Relaxed structures from a DFT study of interstitial H in amorphous Ga-Zn oxide (Ga:Zn = 5:1)

They can include metastable forms and reference structures, such as a clean host or a free molecule. Learned potentials proposed many of the starting structures, and made any amorphous part.

A periodic cell (Ga60HO102Zn12, charge -1), relaxed in HSE06:
175
Lattice="12.7802 0 0 0 12.7802 0 0 0 12.7802" pbc="T T T"
O 10.01 12.484 0.091
Ga 9.176 10.778 0.244
O 0.757 2.68 0.266
O 3.17 1.54 0.418
O 0.153 9.917 0.45
Zn 8.173 7.428 0.55
Ga 0.45 8.085 0.499
Ga 4.927 8.773 0.515
O 5.72 12.536 0.521
O 10.996 4.582 0.57
O 2.667 4.972 0.736
Ga 1.131 11.383 0.705
Ga 11.805 2.91 0.838
O 6.776 4.011 0.896
O 9.429 9.084 0.917
Ga 3.928 12.701 0.884
O 8.537 1.612 1.13
O 4.562 7.048 1.057
Ga 5.764 5.568 1.273
Zn 2.36 3.17 1.404
O 2.025 7.926 1.4
O 11.997 7.309 1.625
O 8.235 11.666 1.808
Ga 3.138 6.284 1.933
Ga 9.645 0.295 1.977
O 11.203 1.554 2.001
Ga 7.596 2.891 2.038
Ga 10.422 8.2 2.124
Ga 6.622 12.657 2.111
Ga 11.404 5.568 2.237
O 7.11 6.571 2.164
O 1.095 12.473 2.18
O 9.708 6.476 2.296
O 5.273 9.42 2.265
O 12.372 3.944 2.489
O 10.927 11.73 2.536
O 6.387 1.634 2.747
O 4.556 5.141 2.685
O 3.868 12.296 2.656
Ga 12.261 0.184 2.842
O 8.761 3.926 3.028
Ga 1.868 8.465 3.168
Zn 6.214 8.036 3.283
O 2.139 2.474 3.353
Ga 8.32 5.732 3.386
Ga 4.454 10.63 3.369
O 2.285 6.657 3.535
Zn 2.382 0.334 3.601
Zn 7.89 10.659 3.605
O 9.17 0.981 3.704
O 2.69 9.992 3.701
O 6.254 11.707 3.666
Zn 10.045 2.691 3.785
O 10.58 8.962 3.794
Ga 0.268 3.022 3.918
O 7.849 8.829 3.966
O 11.671 6.063 4.141
O 0.395 8.864 4.134
Ga 10.845 10.798 4.144
O 12.625 1.268 4.277
Ga 5.105 5.269 4.447
Ga 5.709 1.796 4.463
O 4.728 3.311 4.547
O 6.912 5.069 4.723
O 5.087 7.194 4.652
Ga 11.913 7.775 4.81
O 12.382 11.525 4.763
Ga 2.909 3.263 4.912
O 8.949 6.544 5.041
O 9.281 11.251 4.953
O 11.233 3.454 5.094
O 1.132 4.25 5.053
Zn 1.264 10.429 5.136
O 4.602 0.491 5.155
O 4.904 10.123 5.191
Ga 2.131 6.241 5.29
Ga 8.989 8.406 5.334
Ga 8.674 0.325 5.361
O 7.233 1.816 5.508
O 1.888 12.53 5.466
Ga 12.217 5.071 5.657
O 3.508 5.057 5.797
Ga 4.38 8.431 5.832
Ga 5.562 11.769 5.792
Ga 0.03 0.226 5.906
O 0.465 6.682 6.037
O 2.615 7.921 5.994
Ga 7.907 5.612 6.207
O 10.726 8.268 6.186
O 7.311 12.104 6.301
O 9.906 1.084 6.527
O 2.959 2.312 6.503
Ga 3.26 0.409 6.612
O 12.766 1.912 6.823
Ga 11.068 2.766 6.857
O 8.126 9.066 6.902
Ga 7.227 2.794 7.014
O 0.72 9.774 7.007
O 8.541 4.122 7.063
Ga 1.224 8.017 7.348
O 11.743 4.578 7.389
Ga 7.986 10.851 7.443
O 4.526 12.035 7.363
O 11.859 12.239 7.393
O 5.701 3.795 7.491
Ga 3.856 4.215 7.498
O 7.109 6.556 7.574
O 4.882 8.255 7.553
Ga 1.382 2.206 7.958
Ga 10.885 8.053 8.01
O 2.053 0.477 8.107
Ga 6.665 8.427 8.099
Ga 10.362 0.32 8.245
Ga 12.433 10.705 8.186
O 2.285 3.8 8.355
O 6.483 10.366 8.4
O 12.555 7.392 8.457
O 7.73 2.133 8.625
O 10.442 2.355 8.572
Ga 6.236 5.289 8.62
O 9.153 11.645 8.642
O 4.436 5.587 8.686
O 10.121 6.597 8.813
O 2.333 7.761 8.804
O 10.955 9.697 8.782
Ga 11.753 5.601 9.001
Zn 8.965 3.754 9.078
Ga 5.08 11.422 9.107
Ga 4.125 7.363 9.182
O 0.438 2.606 9.701
Ga 2.041 12.242 9.65
O 5.878 7.832 9.796
O 8.335 8.747 9.798
O 3.394 11.038 9.818
O 0.527 11.151 9.75
O 7.467 4.981 9.916
O 5.485 0.238 9.982
O 11.124 0.483 10.006
Ga 6.776 1.501 9.99
Ga 9.505 10.284 10.003
Ga 1.582 4.028 10.068
O 0.571 5.518 10.062
Zn 8.657 6.792 10.077
H 2.186 9.628 10.101
Ga 11.436 2.424 10.166
O 10.742 4.364 10.217
Ga 1.436 7.224 10.388
O 2.442 0.911 10.731
O 5.795 2.744 10.939
O 3.155 6.695 10.909
Ga 6.818 9.136 10.937
O 5.562 10.518 10.889
O 2.086 9.258 10.99
O 7.963 0.711 11.144
Zn 4.036 2.003 11.144
O 3.008 3.724 11.121
Zn 12.694 9.762 11.146
O 10.856 10.576 11.299
O 0.066 7.77 11.518
O 8.176 10.661 11.482
Ga 3.721 10.11 11.648
Zn 6.643 12.048 11.6
Ga 11.348 12.37 11.574
O 8.592 3.454 11.684
Ga 6.8 4.111 11.685
Ga 9.92 4.786 11.895
Ga 3.645 5.272 11.92
O 8.991 6.347 11.928
O 10.935 2.151 11.987
O 5.465 5.338 12.125
Ga 1.489 1.25 12.229
Ga 9.099 1.672 12.164
O 0.261 12.616 12.318
O 6.685 8.439 12.622
O 2.848 11.481 12.773

A periodic cell (Ga60O102Zn12), relaxed in r2SCAN:
174
Lattice="12.7802 0 0 0 12.7802 0 0 0 12.7802" pbc="T T T"
O 2.821 11.349 0.051
O 9.988 12.488 0.066
O 0.774 2.671 0.245
Ga 9.197 10.752 0.175
O 3.171 1.507 0.414
Ga 0.482 8.104 0.384
O 5.715 12.534 0.523
O 10.97 4.539 0.594
Ga 5.338 8.71 0.573
O -0.001 9.902 0.55
O 2.682 4.995 0.713
Zn 8.43 7.253 0.651
Ga 1.066 11.321 0.742
Ga 11.825 2.89 0.853
O 6.906 4.085 0.851
O 4.576 7.104 0.936
O 9.495 9.105 0.906
Ga 3.909 12.642 0.852
O 8.557 1.631 1.111
Ga 5.809 5.597 1.225
O 2.043 7.941 1.34
Zn 2.339 3.203 1.393
O 12.08 7.296 1.619
O 8.214 11.677 1.779
Ga 3.156 6.341 1.881
Ga 9.646 0.291 1.966
O 11.209 1.546 2.019
Ga 7.654 2.936 2.023
Ga 10.557 8.267 2.089
Ga 6.63 12.712 2.115
Ga 11.421 5.578 2.214
O 9.709 6.545 2.241
O 7.104 6.584 2.217
O 5.384 9.474 2.242
O 1.106 12.488 2.164
O 12.424 3.961 2.463
O 10.911 11.722 2.519
O 4.589 5.227 2.638
O 3.89 12.272 2.636
O 6.383 1.707 2.695
Ga 12.268 0.154 2.876
O 8.811 3.957 3.042
Ga 1.777 8.445 3.098
O 2.152 2.483 3.318
Ga 4.375 10.584 3.318
Ga 8.348 5.757 3.407
Zn 6.256 8.037 3.352
O 2.279 6.667 3.497
Zn 7.932 10.68 3.537
Zn 2.408 0.375 3.564
O 2.64 9.967 3.611
O 9.145 0.981 3.693
O 6.325 11.788 3.709
Zn 10.06 2.669 3.792
O 10.569 8.969 3.791
Ga 0.272 3.034 3.905
O 7.827 8.887 4.022
O 11.625 6.066 4.128
O 0.364 8.879 4.128
Ga 10.83 10.8 4.14
O 12.641 1.285 4.279
Ga 5.711 1.871 4.415
Ga 5.118 5.306 4.422
O 4.717 3.373 4.508
O 6.922 5.071 4.734
O 5.088 7.227 4.663
O 12.38 11.558 4.706
Ga 11.886 7.779 4.817
Ga 2.899 3.306 4.885
O 1.135 4.272 5.033
O 9.268 11.252 4.961
O 4.57 0.559 5.061
O 11.234 3.459 5.09
O 8.95 6.582 5.061
O 4.867 10.155 5.124
Zn 1.261 10.44 5.093
Ga 2.117 6.272 5.259
Ga 8.665 0.315 5.361
Ga 8.97 8.455 5.372
O 1.887 12.507 5.422
O 7.217 1.821 5.486
Ga 12.212 5.081 5.646
Ga 5.607 11.835 5.59
O 3.505 5.101 5.779
Ga 4.379 8.468 5.841
Ga 0.028 0.236 5.895
O 0.445 6.71 6.005
O 2.622 7.935 5.997
Ga 7.925 5.605 6.221
O 10.704 8.322 6.197
O 2.906 2.311 6.447
O 7.28 12.13 6.357
Ga 3.253 0.437 6.521
O 9.899 1.087 6.52
O 12.754 1.902 6.842
Ga 11.062 2.782 6.864
O 8.058 9.12 6.948
Ga 7.202 2.787 7.007
O 0.733 9.8 6.963
O 8.532 4.104 7.091
O 4.566 12.078 7.234
O 11.775 4.573 7.388
Ga 1.252 8.052 7.354
O 11.851 12.222 7.363
O 5.685 3.813 7.485
Ga 3.858 4.304 7.486
Ga 7.907 10.891 7.526
O 7.123 6.567 7.586
O 4.894 8.361 7.572
Ga 1.415 2.228 7.915
Ga 10.913 8.044 8.007
O 2.11 0.486 8.081
Ga 6.678 8.409 8.122
Ga 10.37 0.318 8.232
Ga 12.464 10.709 8.166
O 2.302 3.833 8.325
O 12.586 7.406 8.43
O 7.671 2.067 8.609
O 10.424 2.351 8.582
Ga 6.241 5.291 8.619
O 4.45 5.659 8.671
O 6.502 10.373 8.682
O 9.152 11.643 8.666
O 10.153 6.572 8.782
O 2.347 7.881 8.834
O 11.003 9.69 8.797
Ga 5.047 11.497 8.897
Ga 11.812 5.607 9.006
Zn 8.94 3.678 9.121
Ga 4.112 7.418 9.21
Ga 2.028 12.247 9.605
O 0.497 2.589 9.693
O 3.459 11.033 9.748
O 0.536 11.16 9.748
O 5.897 7.866 9.821
O 8.396 8.71 9.824
O 7.463 4.957 9.916
Ga 9.533 10.238 9.935
O 11.174 0.464 9.975
Ga 6.785 1.413 10.012
Ga 1.599 4.059 10.046
O 0.634 5.572 10.048
Ga 11.486 2.417 10.147
Zn 8.736 6.752 10.074
O 5.625 12.757 10.109
O 10.839 4.341 10.206
Ga 1.438 7.365 10.43
O 2.495 0.831 10.766
O 3.184 6.752 10.899
O 5.804 2.646 10.977
Ga 6.869 9.017 11.003
O 8.031 0.665 11.127
O 3.028 3.743 11.101
Zn 12.67 9.747 11.121
Zn 4.008 2.048 11.282
O 1.872 9.132 11.337
O 10.753 10.573 11.322
Ga 3.32 10.161 11.404
O 12.659 7.718 11.466
O 7.961 10.603 11.521
O 8.636 3.401 11.565
Ga 11.341 12.375 11.562
Ga 6.827 4.079 11.651
Zn 6.693 12.069 11.695
O 5.068 9.783 11.838
Ga 9.989 4.725 11.854
Ga 3.649 5.308 11.891
O 9.079 6.283 11.891
O 10.988 2.116 11.979
Ga 9.145 1.653 12.147
O 5.469 5.294 12.098
Ga 1.47 1.212 12.223
O 0.258 12.565 12.309
O 6.949 8.189 12.642
